Relaxed structures: Fm-3m KH(100) on Fd-3m Si(100)

5 cells of KH(100) on 5 of Si(100), with [03-1] along [01-3]; the film is strained by −3.4% and −3.4% in the plane and +0.6% along its normal. The learned potential PET-MAD placed the film on the substrate, for up to three pairs of terminations. DFT then relaxed up to 6 Å on each side of the interface, with the rest of the substrate held and the rest of the film rigid, and the same atoms of each slab alone.

The interface (45 H, 35 K and 85 Si atoms), relaxed in r2SCAN+rVV10:
165
Lattice="3.8403 7.6806 0 -7.6806 3.8403 0 0 0 57.6" pbc="T T F"
H -1.918 1.659 7.14
H -5.758 5.5 7.14
H -1.918 5.5 7.14
H 1.923 5.5 7.14
H -1.918 9.34 7.14
H -5.766 3.691 8.29
H -1.926 3.691 8.29
H -5.766 7.531 8.29
H -1.926 7.531 8.29
H 1.915 7.531 8.29
Si -1.921 2.223 8.514
Si -5.761 6.063 8.514
Si -1.92 6.063 8.514
Si 1.92 6.063 8.514
Si -1.921 9.904 8.514
Si -0.001 1.895 9.805
Si -3.842 5.736 9.805
Si -0.001 5.736 9.805
Si -3.842 9.576 9.805
Si -0.001 9.576 9.805
Si -3.84 3.818 11.162
Si 0 3.818 11.162
Si -3.84 7.658 11.162
Si 0 7.658 11.162
Si -3.84 11.498 11.162
Si -5.761 3.842 12.518
Si -1.921 3.842 12.518
Si 1.92 3.842 12.518
Si -1.921 7.683 12.518
Si 1.92 7.683 12.518
Si -1.92 1.92 13.872
Si -5.76 5.76 13.872
Si -1.92 5.76 13.872
Si 1.92 5.76 13.872
Si -1.92 9.601 13.872
Si -3.84 1.92 15.23
Si 0 1.92 15.23
Si -3.84 5.76 15.23
Si 0 5.76 15.23
Si -3.84 9.601 15.23
Si 0 0 16.588
Si -3.84 3.84 16.588
Si 0 3.84 16.588
Si -3.84 7.681 16.588
Si 0 7.681 16.588
Si -5.76 3.84 17.946
Si -1.92 3.84 17.946
Si 1.92 3.84 17.946
Si -1.92 7.681 17.946
Si 1.92 7.681 17.946
Si -1.92 1.92 19.303
Si -5.76 5.76 19.303
Si -1.92 5.76 19.303
Si 1.92 5.76 19.303
Si -1.92 9.601 19.303
Si -3.84 1.92 20.661
Si 0 1.92 20.661
Si -3.84 5.76 20.661
Si 0 5.76 20.661
Si -3.84 9.601 20.661
Si 0 0 22.019
Si -3.84 3.84 22.019
Si 0 3.84 22.019
Si -3.84 7.681 22.019
Si 0 7.681 22.019
Si -5.76 3.84 23.377
Si -1.92 3.84 23.377
Si 1.92 3.84 23.377
Si -1.92 7.681 23.377
Si 1.92 7.681 23.377
Si -1.92 1.92 24.734
Si -5.76 5.76 24.734
Si -1.92 5.76 24.734
Si 1.92 5.76 24.734
Si -1.92 9.601 24.734
Si -0.012 1.999 26.097
Si -3.844 5.693 26.07
Si 0.001 9.521 26.087
Si -3.827 9.649 26.079
Si -0.001 5.77 26.15
Si -3.817 7.668 27.316
Si -3.848 3.739 27.413
Si -7.624 3.929 27.434
Si 0.008 3.869 27.564
Si -0.022 7.665 27.564
Si -5.719 3.883 28.805
Si -5.644 7.609 28.805
Si -2.041 7.719 28.838
Si -2.009 3.779 28.882
Si 1.957 7.826 28.874
Si -4.761 9.645 29.572
Si -2.724 5.761 30.028
Si -2.507 9.669 30.085
Si -1.247 1.975 30.189
Si -5.17 5.742 30.153
H -2.199 5.792 31.467
K 0.332 5.683 32.657
K -3.044 3.255 32.929
K -0.551 0.368 33.096
H 0.441 8.284 33.282
K -5.53 6.522 33.403
K -2.209 8.929 33.354
H -4.863 9.132 33.405
H -0.447 3.268 33.544
H -5.557 3.862 33.607
K 0.501 8.433 36.129
H -2.244 8.745 36.144
H -0.664 0.381 36.194
K -0.329 3.082 36.224
H -3.009 3.454 36.236
H -5.25 6.521 36.19
K -4.966 9.238 36.192
K -5.68 3.804 36.28
H 0.042 5.776 36.266
K -2.588 6.086 36.377
K -0.692 0.368 39.087
H -0.308 3.056 39.087
K -2.996 3.44 39.087
H -5.684 3.824 39.087
K 0.076 5.744 39.087
H -2.612 6.128 39.087
K -5.3 6.512 39.087
H 0.46 8.432 39.087
K -2.228 8.816 39.087
H -4.916 9.2 39.087
H -0.692 0.368 41.915
K -0.308 3.056 41.915
H -2.996 3.44 41.915
K -5.684 3.824 41.915
H 0.076 5.744 41.915
K -2.612 6.128 41.915
H -5.3 6.512 41.915
K 0.46 8.432 41.915
H -2.228 8.816 41.915
K -4.916 9.2 41.915
K -0.692 0.368 44.744
H -0.308 3.056 44.744
K -2.996 3.44 44.744
H -5.684 3.824 44.744
K 0.076 5.744 44.744
H -2.612 6.128 44.744
K -5.3 6.512 44.744
H 0.46 8.432 44.744
K -2.228 8.816 44.744
H -4.916 9.2 44.744
H -0.692 0.374 47.555
K -0.305 3.06 47.556
H -2.996 3.446 47.555
K -5.682 3.828 47.556
H 0.076 5.75 47.555
K -2.61 6.133 47.556
H -5.3 6.518 47.555
K 0.463 8.437 47.556
H -2.228 8.822 47.555
K -4.914 9.205 47.556
H -0.322 3.054 50.344
H -5.698 3.822 50.344
H -2.626 6.126 50.344
H 0.446 8.43 50.344
H -4.93 9.198 50.344
K -0.698 0.368 50.403
K -3.002 3.44 50.403
K 0.07 5.744 50.403
K -5.306 6.513 50.403
K -2.234 8.817 50.403

The strained slab of Fm-3m KH(100) alone (35 H and 35 K atoms), relaxed in r2SCAN+rVV10:
70
Lattice="3.8403 7.6806 0 -7.6806 3.8403 0 0 0 30.24" pbc="T T F"
K -2.996 3.412 6.631
K 0.071 5.716 6.632
K -5.305 6.486 6.629
K 3.143 8.018 6.643
K -2.233 8.793 6.627
H -0.313 3.025 6.699
H -5.688 3.794 6.689
H -2.621 6.1 6.688
H 0.45 8.402 6.696
H -4.929 9.172 6.698
K -0.308 3.026 9.486
H -3.003 3.414 9.484
K -5.69 3.801 9.482
H 0.069 5.715 9.486
K -2.612 6.101 9.486
H -5.304 6.483 9.482
H 3.14 8.024 9.485
K 0.461 8.402 9.487
H -2.238 8.791 9.482
K -4.926 9.167 9.49
H -0.306 3.031 12.296
K -2.994 3.415 12.296
H -5.682 3.799 12.296
K 0.078 5.719 12.296
H -2.61 6.103 12.296
K -5.298 6.487 12.296
K 3.151 8.023 12.296
H 0.462 8.407 12.296
K -2.226 8.791 12.296
H -4.914 9.175 12.296
K -0.306 3.031 15.125
H -2.994 3.415 15.125
K -5.682 3.799 15.125
H 0.078 5.719 15.125
K -2.61 6.103 15.125
H -5.298 6.487 15.125
H 3.151 8.023 15.125
K 0.462 8.407 15.125
H -2.226 8.791 15.125
K -4.914 9.175 15.125
H -0.306 3.031 17.954
K -2.994 3.415 17.954
H -5.682 3.799 17.954
K 0.078 5.719 17.954
H -2.61 6.103 17.954
K -5.298 6.487 17.954
K 3.151 8.023 17.954
H 0.462 8.407 17.954
K -2.226 8.791 17.954
H -4.914 9.175 17.954
H -0.689 0.348 20.765
K -0.303 3.035 20.766
H -2.994 3.421 20.765
K -5.679 3.803 20.766
H 0.079 5.725 20.765
K -2.607 6.107 20.766
H -5.298 6.493 20.765
K 0.465 8.411 20.766
H -2.225 8.797 20.765
K -4.911 9.179 20.766
H -0.319 3.028 23.554
K -3 3.415 23.613
H -5.696 3.796 23.554
K 0.072 5.719 23.613
H -2.623 6.101 23.554
K -5.304 6.487 23.613
K 3.144 8.023 23.613
H 0.449 8.405 23.554
K -2.232 8.791 23.613
H -4.928 9.173 23.554
